Relaxed structures from a DFT study of the aqueous cleavage of the Si-O bond of Si(OSiH3)2(NH2)-OSiH3 (a cluster model of silicon oxynitride) by HF; 3 further explicit waters

They can include metastable forms and fragments. Learned potentials proposed many of the starting structures.

The reactants' complex (1 F, 18 H, 1 N, 6 O and 4 Si atoms, singlet), relaxed in B3LYP-D4 in a continuum of water:
30
pbc="F F F"
N 0.133 1.551 -0.623
Si -0.669 0.41 0.494
O -2.245 0.545 0.235
Si -3.814 0.734 0.726
O -0.11 -1.044 0.105
Si -0.247 -2.468 -0.73
O -0.249 0.843 1.976
Si 0.38 0.596 3.487
F 2.667 1.054 -0.622
O 2.332 -0.343 -2.795
O 3.046 -0.662 1.318
O -0.205 0.568 -3.252
H -0.094 2.535 -0.441
H -0.124 1.335 -1.616
H -3.835 1.113 2.157
H -4.428 1.797 -0.1
H -4.525 -0.548 0.525
H -1.15 -2.274 -1.888
H -0.795 -3.498 0.18
H 1.105 -2.853 -1.189
H 0.717 -0.836 3.653
H 1.586 1.437 3.638
H -0.648 0.996 4.474
H 2.517 0.153 -1.949
H 2.42 -1.281 -2.568
H 1.206 1.433 -0.583
H 2.904 -0.013 0.578
H 2.281 -1.254 1.271
H -0.842 -0.161 -3.294
H 0.683 0.135 -3.167

The products' complex (1 F, 18 H, 1 N, 6 O and 4 Si atoms, singlet), relaxed in B3LYP-D4 in a continuum of water:
30
pbc="F F F"
N 1.247 0.37 0.77
Si -0.428 1.109 0.157
O 0.111 2.618 0.582
Si -0.53 4.136 0.56
O -1.184 0.195 1.316
Si -2.734 0.014 1.843
O 0.898 -2.522 0.433
Si -0.645 -3.091 0.273
F -1.923 1.721 -0.439
O 2.375 -0.151 -2.465
O -0.047 0.474 -1.345
O 2.561 -2.727 -1.628
H 1.423 0.614 1.748
H 1.232 -0.662 0.709
H 0.487 5.043 1.142
H -0.83 4.573 -0.826
H -1.767 4.206 1.376
H -2.689 -0.86 3.039
H -3.323 1.322 2.223
H -3.58 -0.625 0.807
H -1.294 -2.965 1.597
H -0.635 -4.519 -0.139
H -1.419 -2.322 -0.734
H 2.558 -1.799 -1.982
H 2.3 -0.041 -3.425
H 3.476 -2.899 -1.362
H 1.533 -2.642 -0.332
H -0.719 0.625 -2.026
H 1.492 0.106 -2.104
H 2.054 0.7 0.233

An intermediate (1 F, 18 H, 1 N, 6 O and 4 Si atoms, singlet), relaxed in B3LYP-D4 in a continuum of water:
30
pbc="F F F"
N 0.778 -1.217 0.854
Si -0.719 -0.436 -0.102
O -1.094 0.4 1.287
Si -2.481 1.17 1.778
O -1.28 -1.971 -0.338
Si -2.584 -2.646 -1.094
O 0.357 0.243 -1.178
Si 0.079 1.308 -2.429
F -2.062 0.25 -0.94
O 3.153 -0.289 -1.076
O 3.509 0.841 1.405
O 1.148 2.18 2.025
H 1.448 -0.524 1.202
H 0.452 -1.746 1.668
H -2.693 2.422 1.016
H -3.652 0.277 1.624
H -2.288 1.497 3.21
H -3.851 -2.191 -0.475
H -2.589 -2.313 -2.539
H -2.459 -4.113 -0.932
H 1.418 1.635 -2.972
H -0.569 2.545 -1.938
H -0.739 0.683 -3.492
H 0.428 1.559 1.821
H 1.307 -1.875 0.273
H 3.459 0.423 0.511
H 3.586 0.193 -1.796
H 3.77 0.127 2.006
H 2.196 -0.116 -1.192
H 1.972 1.683 1.816

An intermediate (1 F, 18 H, 1 N, 6 O and 4 Si atoms, singlet), relaxed in B3LYP-D4 in a continuum of water:
30
pbc="F F F"
N -0.306 2.682 -0.261
Si -0.014 0.765 0.024
O -0.533 0.972 1.644
Si -0.361 0.044 2.975
O -1.579 0.461 -0.645
Si -3.091 0.578 -0.042
O 0.38 -0.925 0.158
Si -0.45 -2.244 -0.353
F 1.601 1.175 0.329
O 3.071 -1.431 0.24
O 0.577 0.763 -1.841
O 2.914 -0.332 -2.25
H -1.219 2.99 0.086
H 0.399 3.239 0.23
H -1.083 -1.25 2.866
H 1.066 -0.249 3.274
H -0.932 0.792 4.126
H -3.314 -0.286 1.144
H -3.403 1.982 0.346
H -4.04 0.163 -1.106
H -1.775 -2.385 0.299
H 0.37 -3.431 0.003
H -0.646 -2.24 -1.826
H 3.084 -0.816 -1.401
H 3.151 -2.395 0.297
H 1.473 0.325 -2.025
H 2.104 -1.244 0.334
H -0.075 0.367 -2.441
H 2.89 -1.015 -2.937
H -0.259 2.946 -1.249

An intermediate (1 F, 18 H, 1 N, 6 O and 4 Si atoms, singlet), relaxed in B3LYP-D4 in a continuum of water:
30
pbc="F F F"
N 2.034 0.004 -1.164
Si 0.502 0.285 0.031
O 0.001 -1.546 -0.47
Si -1.124 -1.869 -1.688
O -0.478 0.661 -1.341
Si -0.842 2.016 -2.171
O 1.084 1.88 0.29
Si 0.796 2.973 1.465
F 1.46 -0.45 1.214
O 0.139 -3.331 1.373
O -1.024 -1.561 3.031
O -0.809 0.347 1.169
H 2.908 0.239 -0.686
H 2.122 -0.965 -1.481
H -0.578 -1.517 -3.012
H -2.439 -1.251 -1.432
H -1.282 -3.344 -1.618
H -1.805 1.646 -3.239
H -1.469 3.05 -1.307
H 0.364 2.608 -2.81
H 1.086 2.434 2.821
H 1.689 4.138 1.23
H -0.607 3.466 1.457
H 1.99 0.588 -2.003
H 1.036 -3.526 1.684
H -0.995 -0.825 2.356
H 0.134 -2.267 0.245
H -0.281 -2.781 2.09
H -1.965 -1.724 3.194
H -1.648 0.618 0.771

An intermediate (1 F, 18 H, 1 N, 6 O and 4 Si atoms, singlet), relaxed in B3LYP-D4 in a continuum of water:
30
pbc="F F F"
N -0.994 0.317 -2.086
Si -0.249 0.434 -0.273
O 1.292 -0.045 -0.891
Si 2.579 0.737 -1.518
O -0.039 2.118 -0.541
Si 0.15 3.377 0.479
O -0.52 -1.507 -0.232
Si 0.719 -2.597 -0.593
F -1.857 0.533 0.236
O -2.319 -2.397 1.368
O -1.351 -0.704 3.219
O 0.249 0.414 1.391
H -0.293 0.485 -2.813
H -1.728 1.019 -2.216
H 3.619 -0.278 -1.822
H 2.229 1.442 -2.779
H 3.149 1.728 -0.57
H 1.437 3.323 1.22
H 0.142 4.623 -0.332
H -0.952 3.466 1.475
H 1.892 -2.443 0.288
H 0.097 -3.917 -0.313
H 1.071 -2.537 -2.024
H -1.416 -0.593 -2.286
H -1.292 -1.851 0.348
H -3.227 -2.145 1.139
H -2.067 -1.823 2.143
H -0.799 -1.124 3.896
H -0.711 -0.279 2.58
H 1.189 0.222 1.506
